Relaxed structures from a DFT study of Ru on Al's site at the 1/2⟨110⟩ 60° dislocation in Al (Fm-3m)

They can include metastable forms and reference structures, such as a clean host or a free molecule. Learned potentials proposed many of the starting structures, and made any amorphous part.

The defect in the dipole's cell (Al629Ru), relaxed in PBEsol with the first 429 atoms held:
630
Lattice="43.3893 0 -0.7098 1.2841 27.7781 0.7352 0 0 8.5178" pbc="T T T"
Al 25.912 0.876 -0.267
Al 20.826 1.059 -0.305
Al 22.583 3.271 -0.233
Al 24.313 5.518 -0.17
Al 21.109 7.94 -0.125
Al 22.811 10.21 -0.08
Al 24.48 12.485 -0.044
Al 26.127 14.764 -0.018
Al 29.335 19.42 0.063
Al 27.115 21.808 0.186
Al 3.698 10.674 0.251
Al 32.484 21.824 0.323
Al 28.861 24.051 0.342
Al 23.665 24.211 0.286
Al 25.457 26.413 0.371
Al 30.59 26.328 0.469
Al 34.118 24.101 0.629
Al 2.873 1.386 0.794
Al 4.491 3.717 0.83
Al 37.713 21.954 0.808
Al 39.265 24.295 0.781
Al 44.328 24.488 0.819
Al 41.233 19.77 0.943
Al 42.745 22.14 0.854
Al 8.019 1.49 0.991
Al 23.372 0.953 1.127
Al 18.273 1.177 1.109
Al 13.153 1.408 1.09
Al 9.747 3.768 1.118
Al 6.125 5.994 1.135
Al 36.403 19.545 1.119
Al 25.104 3.194 1.203
Al 20.053 3.373 1.179
Al 14.944 3.61 1.175
Al 21.814 5.596 1.242
Al 16.768 5.804 1.251
Al 11.492 6.012 1.274
Al 23.559 7.853 1.292
Al 18.676 8.045 1.302
Al 13.914 8.303 1.338
Al 9.278 8.399 1.398
Al 20.391 10.314 1.353
Al 15.6 10.571 1.396
Al 22.07 12.585 1.393
Al 17.28 12.84 1.433
Al 23.725 14.857 1.426
Al 31.666 19.453 1.421
Al 10.841 10.766 1.463
Al 12.485 13.056 1.479
Al 18.94 15.113 1.468
Al 14.131 15.335 1.505
Al 9.285 15.421 1.545
Al 25.39 17.122 1.455
Al 20.624 17.385 1.509
Al 15.8 17.611 1.541
Al 27.021 19.411 1.516
Al 2.543 26.828 1.519
Al 4.59 8.361 1.597
Al 6.091 10.733 1.584
Al 7.673 13.087 1.55
Al 4.438 15.35 1.617
Al 1.169 17.57 1.647
Al 6.042 17.709 1.586
Al 10.927 17.733 1.557
Al 22.338 19.655 1.564
Al 2.744 19.945 1.594
Al 17.502 19.881 1.586
Al 12.593 20.028 1.586
Al 7.667 20.05 1.58
Al 29.827 21.796 1.633
Al 24.432 21.901 1.617
Al 19.306 22.127 1.638
Al 4.342 22.299 1.57
Al 14.298 22.302 1.631
Al 9.317 22.37 1.6
Al 5.97 24.639 1.578
Al 7.621 26.969 1.622
Al 2.851 12.971 1.67
Al 26.252 24.1 1.717
Al 21.102 24.333 1.704
Al 16.026 24.549 1.694
Al 10.992 24.67 1.651
Al 12.698 26.944 1.728
Al 28.019 26.343 1.823
Al 22.895 26.523 1.777
Al 17.784 26.762 1.766
Al 31.489 24.067 1.857
Al 35.144 21.873 2.079
Al 36.709 24.197 2.152
Al 41.802 24.394 2.223
Al 5.437 1.463 2.298
Al 43.678 19.864 2.326
Al 40.24 22.048 2.268
Al 7.12 3.751 2.441
Al 42.132 17.473 2.403
Al 38.805 19.665 2.425
Al 20.826 1.059 2.534
Al 15.714 1.298 2.523
Al 10.59 1.477 2.476
Al 25.912 0.876 2.572
Al 22.583 3.271 2.606
Al 17.508 3.488 2.596
Al 12.357 3.721 2.583
Al 24.312 5.518 2.669
Al 19.304 5.694 2.663
Al 14.176 5.92 2.684
Al 8.78 6.023 2.666
Al 21.109 7.94 2.714
Al 16.274 8.166 2.736
Al 34.022 19.457 2.706
Al 11.592 8.408 2.785
Al 22.811 10.21 2.76
Al 17.988 10.436 2.791
Al 13.221 10.698 2.846
Al 24.48 12.485 2.796
Al 19.672 12.708 2.832
Al 26.127 14.764 2.822
Al 27.771 17.053 2.838
Al 6.946 8.365 2.88
Al 8.466 10.761 2.934
Al 14.886 12.964 2.875
Al 10.078 13.096 2.929
Al 21.332 14.981 2.868
Al 16.541 15.235 2.907
Al 11.711 15.399 2.942
Al 23.012 17.25 2.905
Al 18.22 17.507 2.947
Al 29.335 19.42 2.902
Al 5.264 13.044 3.023
Al 6.861 15.402 2.995
Al 3.602 17.651 3.031
Al 8.484 17.739 2.988
Al 13.367 17.689 2.969
Al 24.698 19.518 2.963
Al 19.935 19.776 2.998
Al 5.204 20.01 3.003
Al 15.051 19.967 3.008
Al 10.131 20.057 3.002
Al 27.115 21.808 3.026
Al 1.852 22.226 2.984
Al 6.83 22.35 3.002
Al 11.806 22.353 3.037
Al 3.457 24.572 2.968
Al 8.481 24.676 3.034
Al 5.082 26.911 2.983
Al 3.698 10.674 3.091
Al 2.017 15.271 3.087
Al 21.842 22.017 3.05
Al 16.796 22.224 3.058
Al 23.665 24.211 3.125
Al 18.557 24.448 3.121
Al 13.506 24.626 3.097
Al 10.161 26.978 3.105
Al 32.484 21.824 3.162
Al 28.861 24.051 3.181
Al 25.457 26.413 3.21
Al 20.337 26.644 3.191
Al 15.237 26.868 3.173
Al 30.59 26.328 3.308
Al 34.118 24.101 3.468
Al 2.873 1.386 3.633
Al 37.713 21.954 3.647
Al 39.265 24.295 3.62
Al 4.491 3.717 3.669
Al 42.745 22.14 3.694
Al 44.328 24.488 3.658
Al 8.019 1.49 3.83
Al 41.233 19.77 3.782
Al 18.273 1.177 3.948
Al 13.153 1.408 3.929
Al 23.372 0.953 3.966
Al 25.104 3.194 4.042
Al 20.053 3.373 4.018
Al 14.944 3.61 4.014
Al 9.747 3.768 3.958
Al 6.125 5.994 3.974
Al 36.403 19.545 3.958
Al 21.814 5.596 4.082
Al 16.768 5.804 4.09
Al 11.492 6.012 4.114
Al 23.559 7.853 4.131
Al 18.676 8.045 4.142
Al 13.914 8.303 4.177
Al 9.278 8.399 4.238
Al 20.391 10.314 4.192
Al 15.6 10.571 4.235
Al 22.07 12.585 4.233
Al 10.841 10.766 4.302
Al 17.28 12.84 4.272
Al 12.485 13.056 4.318
Al 23.725 14.857 4.265
Al 18.94 15.113 4.308
Al 14.131 15.335 4.344
Al 25.39 17.122 4.294
Al 20.624 17.385 4.349
Al 31.666 19.453 4.26
Al 4.59 8.361 4.436
Al 6.091 10.733 4.423
Al 7.673 13.087 4.389
Al 9.285 15.421 4.384
Al 15.8 17.611 4.38
Al 6.042 17.709 4.425
Al 10.927 17.733 4.397
Al 27.021 19.411 4.355
Al 22.338 19.655 4.403
Al 2.744 19.945 4.433
Al 17.502 19.881 4.426
Al 12.593 20.028 4.425
Al 7.667 20.05 4.419
Al 4.342 22.299 4.409
Al 9.317 22.37 4.44
Al 5.97 24.639 4.417
Al 2.543 26.828 4.358
Al 2.851 12.971 4.509
Al 4.438 15.35 4.456
Al 1.169 17.57 4.487
Al 29.827 21.796 4.472
Al 24.432 21.901 4.456
Al 19.306 22.127 4.477
Al 14.298 22.302 4.47
Al 21.102 24.333 4.543
Al 16.026 24.549 4.533
Al 10.992 24.67 4.49
Al 7.621 26.969 4.461
Al 26.252 24.1 4.556
Al 22.895 26.523 4.617
Al 17.784 26.762 4.605
Al 12.698 26.944 4.567
Al 31.489 24.067 4.696
Al 28.019 26.343 4.662
Al 35.144 21.873 4.918
Al 36.709 24.197 4.991
Al 5.437 1.463 5.137
Al 40.24 22.048 5.107
Al 41.802 24.394 5.062
Al 42.132 17.473 5.243
Al 43.678 19.864 5.165
Al 10.59 1.477 5.316
Al 7.12 3.751 5.281
Al 38.805 19.665 5.265
Al 25.912 0.876 5.411
Al 20.826 1.059 5.374
Al 15.714 1.298 5.362
Al 22.583 3.271 5.445
Al 17.508 3.488 5.436
Al 12.357 3.721 5.422
Al 24.312 5.518 5.508
Al 19.304 5.694 5.502
Al 14.176 5.92 5.523
Al 8.78 6.023 5.506
Al 34.022 19.457 5.545
Al 21.109 7.94 5.553
Al 16.274 8.166 5.576
Al 11.592 8.408 5.624
Al 22.811 10.21 5.599
Al 17.988 10.436 5.63
Al 24.48 12.485 5.635
Al 6.946 8.365 5.72
Al 13.221 10.698 5.685
Al 19.672 12.708 5.671
Al 14.886 12.964 5.714
Al 26.127 14.764 5.661
Al 21.332 14.981 5.707
Al 16.541 15.235 5.746
Al 27.771 17.053 5.677
Al 23.012 17.25 5.744
Al 29.335 19.42 5.742
Al 8.466 10.761 5.773
Al 10.078 13.096 5.768
Al 6.861 15.402 5.835
Al 11.711 15.399 5.781
Al 18.22 17.507 5.787
Al 8.484 17.739 5.827
Al 13.367 17.689 5.809
Al 24.698 19.518 5.802
Al 19.935 19.776 5.837
Al 5.204 20.01 5.842
Al 15.051 19.967 5.847
Al 10.131 20.057 5.841
Al 1.852 22.226 5.823
Al 6.83 22.35 5.841
Al 3.457 24.572 5.807
Al 5.082 26.911 5.823
Al 3.698 10.674 5.93
Al 5.264 13.044 5.863
Al 2.017 15.271 5.926
Al 3.602 17.651 5.871
Al 27.115 21.808 5.865
Al 21.842 22.017 5.889
Al 16.796 22.224 5.897
Al 11.806 22.353 5.877
Al 13.506 24.626 5.936
Al 8.481 24.676 5.873
Al 10.161 26.978 5.945
Al 32.484 21.824 6.002
Al 28.861 24.051 6.02
Al 23.665 24.211 5.965
Al 18.557 24.448 5.96
Al 25.457 26.413 6.049
Al 20.337 26.644 6.031
Al 15.237 26.868 6.012
Al 30.59 26.328 6.147
Al 34.118 24.101 6.307
Al 2.873 1.386 6.472
Al 4.491 3.717 6.508
Al 37.713 21.954 6.486
Al 42.745 22.14 6.533
Al 39.265 24.295 6.459
Al 44.328 24.488 6.497
Al 41.233 19.77 6.622
Al 8.019 1.49 6.669
Al 23.372 0.953 6.806
Al 18.273 1.177 6.787
Al 13.153 1.408 6.769
Al 9.747 3.768 6.797
Al 6.125 5.994 6.814
Al 36.403 19.545 6.797
Al 25.104 3.194 6.882
Al 20.053 3.373 6.858
Al 14.944 3.61 6.853
Al 21.814 5.596 6.921
Al 16.768 5.804 6.929
Al 11.493 6.012 6.953
Al 23.559 7.853 6.971
Al 18.676 8.045 6.981
Al 13.914 8.303 7.016
Al 20.391 10.314 7.032
Al 9.278 8.399 7.077
Al 15.6 10.571 7.074
Al 10.841 10.766 7.142
Al 22.07 12.585 7.072
Al 17.28 12.84 7.112
Al 23.725 14.857 7.105
Al 18.94 15.113 7.147
Al 25.39 17.122 7.134
Al 31.666 19.453 7.1
Al 7.673 13.087 7.228
Al 12.485 13.056 7.157
Al 14.131 15.335 7.183
Al 9.285 15.421 7.223
Al 20.624 17.385 7.188
Al 15.8 17.611 7.219
Al 10.927 17.733 7.236
Al 27.021 19.411 7.194
Al 22.338 19.655 7.243
Al 4.342 22.299 7.248
Al 2.543 26.828 7.197
Al 4.59 8.361 7.275
Al 6.091 10.733 7.262
Al 2.851 12.971 7.348
Al 4.438 15.35 7.295
Al 1.169 17.57 7.326
Al 6.042 17.709 7.265
Al 2.744 19.945 7.273
Al 17.502 19.881 7.265
Al 12.593 20.028 7.264
Al 7.667 20.05 7.258
Al 29.827 21.796 7.312
Al 24.432 21.901 7.295
Al 19.306 22.127 7.316
Al 14.298 22.302 7.31
Al 9.317 22.37 7.279
Al 5.97 24.639 7.256
Al 10.992 24.67 7.33
Al 7.621 26.969 7.301
Al 26.252 24.1 7.396
Al 21.102 24.333 7.382
Al 16.026 24.549 7.372
Al 17.784 26.762 7.445
Al 12.698 26.944 7.406
Al 31.489 24.067 7.536
Al 28.019 26.343 7.502
Al 22.895 26.523 7.456
Al 35.144 21.873 7.758
Al 36.709 24.197 7.831
Al 40.24 22.048 7.947
Al 41.802 24.394 7.901
Al 5.437 1.463 7.977
Al 43.678 19.864 8.005
Al 7.12 3.751 8.12
Al 42.132 17.473 8.082
Al 38.805 19.665 8.104
Al 15.714 1.298 8.202
Al 10.59 1.477 8.155
Al 17.508 3.488 8.275
Al 12.357 3.721 8.262
Al 19.304 5.694 8.341
Al 8.78 6.023 8.345
Al 14.176 5.92 8.362
Al 16.274 8.166 8.415
Al 34.022 19.457 8.385
Al 11.592 8.408 8.464
Al 17.988 10.436 8.47
Al 13.221 10.698 8.524
Al 19.672 12.708 8.511
Al 21.332 14.981 8.546
Al 27.771 17.053 8.516
Al 6.946 8.365 8.559
Al 8.466 10.761 8.613
Al 14.886 12.964 8.553
Al 10.078 13.096 8.607
Al 16.541 15.235 8.586
Al 11.711 15.399 8.621
Al 23.012 17.25 8.583
Al 18.22 17.507 8.626
Al 13.367 17.689 8.648
Al 24.698 19.518 8.641
Al 3.457 24.572 8.647
Al 5.264 13.044 8.702
Al 6.861 15.402 8.674
Al 3.602 17.651 8.71
Al 8.484 17.739 8.667
Al 19.935 19.776 8.677
Al 5.204 20.01 8.681
Al 15.051 19.967 8.687
Al 10.131 20.057 8.68
Al 21.842 22.017 8.728
Al 1.852 22.226 8.663
Al 16.796 22.224 8.737
Al 6.83 22.35 8.681
Al 11.806 22.353 8.716
Al 8.481 24.676 8.713
Al 5.082 26.911 8.662
Al 2.017 15.271 8.766
Al 18.557 24.448 8.8
Al 13.506 24.626 8.776
Al 10.161 26.978 8.784
Al 20.337 26.644 8.87
Al 15.237 26.868 8.852
Al 42.275 10.45 -0.296
Al 39.008 12.645 -0.26
Al 30.992 0.853 -0.165
Al 27.619 3.149 -0.19
Al 35.869 7.873 -0.216
Al 40.747 8.043 -0.197
Al 37.451 10.261 -0.165
Al 34.178 12.449 -0.162
Al 36.067 0.994 -0.064
Al 32.64 3.18 -0.123
Al 37.664 3.346 -0.073
Al 29.299 5.451 -0.145
Al 34.257 5.507 -0.098
Al 39.211 5.7 -0.116
Al 26.025 7.792 -0.126
Al 30.962 7.774 -0.125
Al 27.69 10.084 -0.094
Al 32.605 10.084 -0.139
Al 29.329 12.395 -0.084
Al 30.944 14.727 -0.086
Al 41.148 1.192 -0.001
Al 42.727 3.524 -0.033
Al 2.204 8.271 0.344
Al 0.891 5.864 0.652
Al 35.737 26.432 0.668
Al 40.84 26.636 0.752
Al 42.99 15.171 1.012
Al 39.717 17.364 1.041
Al 41.418 12.751 1.096
Al 38.166 14.943 1.145
Al 28.45 0.842 1.194
Al 43.181 8.15 1.164
Al 39.872 10.341 1.193
Al 36.589 12.548 1.218
Al 34.916 17.134 1.21
Al 33.531 0.91 1.314
Al 30.134 3.15 1.265
Al 35.154 3.241 1.326
Al 26.813 5.469 1.262
Al 31.777 5.473 1.294
Al 36.725 5.627 1.309
Al 41.743 5.768 1.321
Al 28.497 7.764 1.297
Al 33.452 7.798 1.294
Al 38.276 7.964 1.263
Al 25.247 10.131 1.331
Al 30.144 10.081 1.31
Al 35.035 10.129 1.267
Al 31.756 12.402 1.304
Al 33.354 14.757 1.277
Al 38.601 1.1 1.39
Al 40.186 3.438 1.366
Al 26.902 12.421 1.358
Al 28.535 14.722 1.372
Al 30.147 17.055 1.366
Al 1.292 10.566 1.762
Al 33.174 26.357 2.002
Al 1.9 3.619 2.146
Al 38.293 26.536 2.14
Al 0.314 1.29 2.159
Al 3.458 5.946 2.212
Al 43.389 26.734 2.197
Al 43.829 12.869 2.448
Al 40.578 15.059 2.495
Al 37.314 17.246 2.537
Al 27.619 3.149 2.648
Al 40.752 8.042 2.649
Al 37.449 10.259 2.639
Al 42.281 10.449 2.551
Al 39.008 12.646 2.584
Al 35.76 14.84 2.636
Al 30.991 0.853 2.678
Al 32.638 3.178 2.721
Al 29.299 5.451 2.702
Al 34.255 5.504 2.705
Al 39.215 5.701 2.745
Al 26.024 7.792 2.713
Al 30.961 7.773 2.722
Al 27.69 10.083 2.739
Al 32.603 10.086 2.725
Al 34.177 12.45 2.687
Al 30.945 14.727 2.748
Al 32.525 17.079 2.715
Al 36.068 0.997 2.783
Al 41.146 1.191 2.833
Al 37.663 3.348 2.772
Al 42.728 3.525 2.806
Al 35.866 7.867 2.778
Al 29.329 12.397 2.756
Al 2.204 8.272 3.183
Al 0.888 5.867 3.485
Al 35.738 26.432 3.506
Al 40.839 26.635 3.592
Al 41.419 12.747 3.936
Al 42.988 15.167 3.854
Al 39.716 17.359 3.884
Al 28.455 0.847 4.035
Al 43.186 8.154 4.006
Al 39.833 10.322 4.036
Al 38.164 14.943 3.984
Al 30.135 3.155 4.106
Al 26.807 5.465 4.103
Al 31.825 5.491 4.14
Al 28.491 7.761 4.14
Al 38.257 7.945 4.139
Al 30.127 10.083 4.149
Al 35.029 10.099 4.146
Al 31.748 12.417 4.142
Al 36.588 12.501 4.064
Al 33.354 14.766 4.118
Al 34.916 17.14 4.052
Al 33.541 0.915 4.156
Al 38.597 1.095 4.231
Al 35.158 3.289 4.17
Al 40.198 3.422 4.201
Al 36.738 5.654 4.188
Al 41.758 5.769 4.158
Al 33.483 7.816 4.173
Al 25.246 10.131 4.17
Al 26.902 12.417 4.198
Al 28.537 14.723 4.211
Al 30.148 17.056 4.205
Al 1.296 10.57 4.605
Al 33.179 26.362 4.84
Al 0.31 1.288 4.997
Al 1.895 3.623 4.984
Al 38.291 26.532 4.98
Al 43.388 26.734 5.036
Al 3.461 5.944 5.051
Al 43.83 12.865 5.288
Al 40.574 15.05 5.335
Al 42.26 10.442 5.386
Al 39.002 12.635 5.419
Al 37.311 17.246 5.379
Al 30.999 0.861 5.516
Al 27.619 3.153 5.487
Al 29.32 5.459 5.539
Ru 35.882 7.862 5.534
Al 40.73 8.039 5.484
Al 37.397 10.172 5.498
Al 34.179 12.427 5.521
Al 35.76 14.82 5.471
Al 36.067 1.017 5.618
Al 32.652 3.194 5.558
Al 37.661 3.368 5.608
Al 42.734 3.521 5.645
Al 34.33 5.592 5.562
Al 39.288 5.656 5.575
Al 26.02 7.793 5.553
Al 30.987 7.78 5.558
Al 27.691 10.083 5.583
Al 32.54 10.131 5.554
Al 29.324 12.399 5.594
Al 30.945 14.727 5.589
Al 32.522 17.085 5.556
Al 41.145 1.192 5.675
Al 2.208 8.27 6.022
Al 0.886 5.868 6.326
Al 35.742 26.434 6.344
Al 40.842 26.632 6.431
Al 42.987 15.167 6.692
Al 39.715 17.359 6.722
Al 43.184 8.154 6.84
Al 41.417 12.745 6.774
Al 38.162 14.941 6.822
Al 28.455 0.847 6.872
Al 30.135 3.155 6.942
Al 26.808 5.465 6.939
Al 36.735 5.653 6.948
Al 33.482 7.816 6.931
Al 38.252 7.947 6.902
Al 35.032 10.096 6.903
Al 39.829 10.324 6.865
Al 36.59 12.499 6.89
Al 34.917 17.141 6.887
Al 33.54 0.914 6.991
Al 35.159 3.288 6.999
Al 40.195 3.425 7.048
Al 31.826 5.492 6.968
Al 41.757 5.769 7.001
Al 28.491 7.761 6.974
Al 25.246 10.131 7.01
Al 30.128 10.082 6.992
Al 26.903 12.418 7.037
Al 31.748 12.417 6.985
Al 33.355 14.767 6.953
Al 30.147 17.056 7.046
Al 38.6 1.095 7.066
Al 28.537 14.722 7.05
Al 1.295 10.57 7.439
Al 33.177 26.361 7.678
Al 0.311 1.289 7.837
Al 1.896 3.623 7.823
Al 38.292 26.531 7.815
Al 3.463 5.944 7.891
Al 43.388 26.733 7.876
Al 43.829 12.868 8.128
Al 40.577 15.056 8.172
Al 37.314 17.246 8.217
Al 35.761 14.841 8.305
Al 32.525 17.079 8.395

The defect in the perfect supercell (Al242Ru), relaxed in PBEsol with the first 39 atoms held:
243
Lattice="22.1298 0 1.4196 12.2943 20.8642 1.4196 0 0 8.5178" pbc="T T T"
Al 7.377 6.955 1.42
Al 9.016 9.273 1.42
Al 8.196 4.637 2.839
Al 9.836 6.955 2.839
Al 6.557 9.273 2.839
Al 11.475 9.273 2.839
Al 26.228 9.273 2.839
Al 18.032 11.591 2.839
Al 22.949 11.591 2.839
Al 19.671 13.91 2.839
Al 21.31 16.228 2.839
Al 7.377 6.955 4.259
Al 9.016 9.273 4.259
Al 20.491 11.591 4.259
Al 22.13 13.91 4.259
Al 8.196 4.637 5.679
Al 9.836 6.955 5.679
Al 6.557 9.273 5.679
Al 11.475 9.273 5.679
Al 26.228 9.273 5.679
Al 18.032 11.591 5.679
Al 22.949 11.591 5.679
Al 19.671 13.91 5.679
Al 21.31 16.228 5.679
Al 7.377 6.955 7.098
Al 9.016 9.273 7.098
Al 20.491 11.591 7.098
Al 22.13 13.91 7.098
Al 8.196 4.637 8.518
Al 9.836 6.955 8.518
Al 6.557 9.273 8.518
Al 11.475 9.273 8.518
Al 26.228 9.273 8.518
Al 18.032 11.591 8.518
Al 22.949 11.591 8.518
Al 19.671 13.91 8.518
Al 21.31 16.228 8.518
Al 20.491 11.591 9.937
Al 22.13 13.91 9.937
Al 2.437 0.005 1.416
Al 7.371 0.002 1.421
Al 18.88 2.246 1.385
Al 4.09 2.322 1.416
Al 9.014 2.317 1.42
Al 13.934 2.315 1.421
Al 5.734 4.638 1.421
Al 10.657 4.63 1.418
Al 15.573 4.635 1.422
Al 17.22 6.946 1.417
Al 12.299 6.952 1.419
Al 13.934 9.274 1.42
Al 10.646 11.596 1.419
Al 15.573 11.592 1.421
Al 12.285 13.921 1.418
Al 13.932 16.231 1.423
Al 4.9 0.006 2.839
Al 9.841 0 2.84
Al 19.672 0.001 2.765
Al 1.641 2.327 2.84
Al 6.55 2.321 2.839
Al 11.481 2.311 2.842
Al 16.435 2.29 2.829
Al 3.273 4.636 2.841
Al 13.12 4.633 2.839
Al 18.038 4.613 2.837
Al 22.953 4.638 2.837
Al 14.758 6.949 2.843
Al 19.677 6.946 2.836
Al 4.916 6.956 2.84
Al 24.588 6.954 2.838
Al 16.397 9.269 2.841
Al 21.317 9.269 2.84
Al 8.191 11.595 2.842
Al 13.11 11.596 2.841
Al 27.866 11.595 2.837
Al 9.831 13.92 2.835
Al 14.747 13.916 2.842
Al 24.596 13.911 2.838
Al 29.509 13.917 2.837
Al 16.386 16.234 2.838
Al 26.235 16.236 2.838
Al 11.467 16.251 2.838
Al 31.145 16.273 2.835
Al 22.952 18.544 2.838
Al 13.073 18.575 2.83
Al 18.025 18.552 2.84
Al 27.91 18.561 2.834
Al 32.755 18.62 2.804
Al 24.6 20.857 2.835
Al 29.584 20.86 2.799
Al 21.325 2.336 2.858
Al 2.435 0.006 4.264
Al 7.371 0.001 4.259
Al 22.077 0.02 4.26
Al 4.088 2.322 4.265
Al 9.014 2.319 4.26
Al 13.955 2.317 4.259
Al 18.887 2.276 4.26
Al 5.734 4.639 4.258
Al 10.657 4.635 4.262
Al 15.581 4.618 4.258
Al 20.493 4.638 4.259
Al 17.222 6.937 4.259
Al 12.294 6.951 4.26
Al 22.13 6.95 4.26
Al 13.935 9.27 4.259
Al 18.855 9.266 4.259
Al 23.776 9.273 4.257
Al 10.652 11.598 4.259
Al 15.572 11.594 4.259
Al 25.407 11.59 4.258
Al 12.285 13.928 4.259
Al 17.213 13.913 4.258
Al 27.047 13.911 4.256
Al 13.925 16.246 4.26
Al 18.849 16.23 4.256
Al 23.773 16.225 4.26
Al 28.684 16.227 4.254
Al 15.551 18.547 4.259
Al 20.492 18.546 4.258
Al 25.418 18.542 4.253
Al 30.31 18.529 4.276
Al 27.071 20.858 4.254
Al 4.906 0.008 5.683
Al 9.841 -0.002 5.678
Al 1.597 2.303 5.684
Al 6.554 2.321 5.68
Al 11.482 2.312 5.678
Al 16.434 2.289 5.687
Al 21.326 2.335 5.661
Al 3.272 4.628 5.681
Al 13.12 4.63 5.68
Al 18.04 4.613 5.68
Al 22.953 4.637 5.684
Al 14.76 6.948 5.676
Al 19.675 6.944 5.683
Al 4.911 6.953 5.679
Al 24.589 6.953 5.682
Al 16.397 9.268 5.677
Al 21.315 9.268 5.676
Al 8.19 11.595 5.678
Al 13.11 11.595 5.678
Al 27.859 11.591 5.68
Al 9.829 13.918 5.683
Al 14.749 13.915 5.675
Al 24.591 13.908 5.678
Al 29.506 13.914 5.678
Al 16.387 16.232 5.679
Al 26.233 16.228 5.678
Al 31.144 16.226 5.679
Al 11.469 16.252 5.681
Al 22.956 18.544 5.679
Al 27.866 18.538 5.678
Al 13.071 18.574 5.689
Al 18.026 18.553 5.676
Al 32.75 18.588 5.678
Al 29.559 20.844 5.677
Al 24.607 20.858 5.679
Al 19.67 -0.001 5.753
Al 2.415 -0.002 7.1
Al 7.376 0.001 7.098
Al 22.052 0.004 7.139
Al 18.881 2.244 7.134
Al 4.071 2.31 7.099
Al 9.018 2.318 7.098
Al 13.935 2.315 7.097
Al 5.736 4.633 7.1
Al 10.656 4.63 7.098
Al 15.575 4.633 7.095
Al 20.492 4.591 7.102
Al 17.222 6.944 7.1
Al 22.127 6.947 7.101
Al 12.298 6.952 7.099
Al 13.934 9.272 7.097
Al 18.86 9.268 7.099
Al 23.77 9.27 7.1
Al 10.648 11.594 7.101
Al 15.573 11.591 7.098
Al 25.407 11.593 7.099
Al 12.286 13.918 7.101
Al 17.209 13.912 7.099
Al 27.049 13.911 7.1
Al 13.933 16.229 7.096
Al 18.85 16.234 7.1
Al 23.773 16.227 7.097
Al 28.683 16.226 7.101
Al 15.573 18.549 7.097
Al 20.492 18.547 7.098
Al 25.416 18.542 7.103
Al 30.312 18.529 7.079
Al 27.069 20.86 7.102
Al 4.906 0.006 8.516
Al 9.836 0 8.518
Al 14.797 0.002 8.516
Ru 19.671 0 8.518
Al 21.264 2.248 8.52
Al 1.599 2.3 8.515
Al 6.555 2.321 8.517
Al 11.481 2.312 8.518
Al 16.362 2.332 8.518
Al 3.272 4.628 8.518
Al 13.113 4.635 8.516
Al 18.039 4.592 8.518
Al 22.944 4.623 8.52
Al 14.762 6.948 8.517
Al 19.677 6.926 8.517
Al 24.583 6.947 8.52
Al 4.911 6.953 8.519
Al 16.394 9.27 8.517
Al 21.311 9.268 8.519
Al 8.196 11.596 8.517
Al 13.112 11.594 8.518
Al 27.868 11.597 8.518
Al 9.829 13.938 8.519
Al 14.745 13.916 8.518
Al 24.595 13.912 8.517
Al 29.509 13.919 8.518
Al 16.394 16.23 8.52
Al 26.235 16.237 8.518
Al 11.467 16.272 8.518
Al 31.145 16.273 8.52
Al 13.144 18.532 8.517
Al 22.951 18.543 8.519
Al 18.025 18.553 8.518
Al 27.908 18.564 8.521
Al 24.601 20.858 8.52
Al 32.756 18.618 8.552
Al 29.58 20.86 8.556
Al 22.056 0.005 9.899
Al 20.491 4.592 9.936
Al 22.128 6.946 9.937
Al 18.859 9.27 9.935
Al 23.769 9.268 9.937
Al 25.409 11.593 9.935
Al 17.209 13.912 9.937
Al 27.053 13.917 9.935
Al 18.85 16.235 9.938
Al 23.771 16.232 9.936
Al 28.693 16.242 9.936
Al 15.572 18.55 9.939
Al 20.488 18.547 9.938
Al 25.435 18.554 9.938
Al 30.372 18.617 9.935
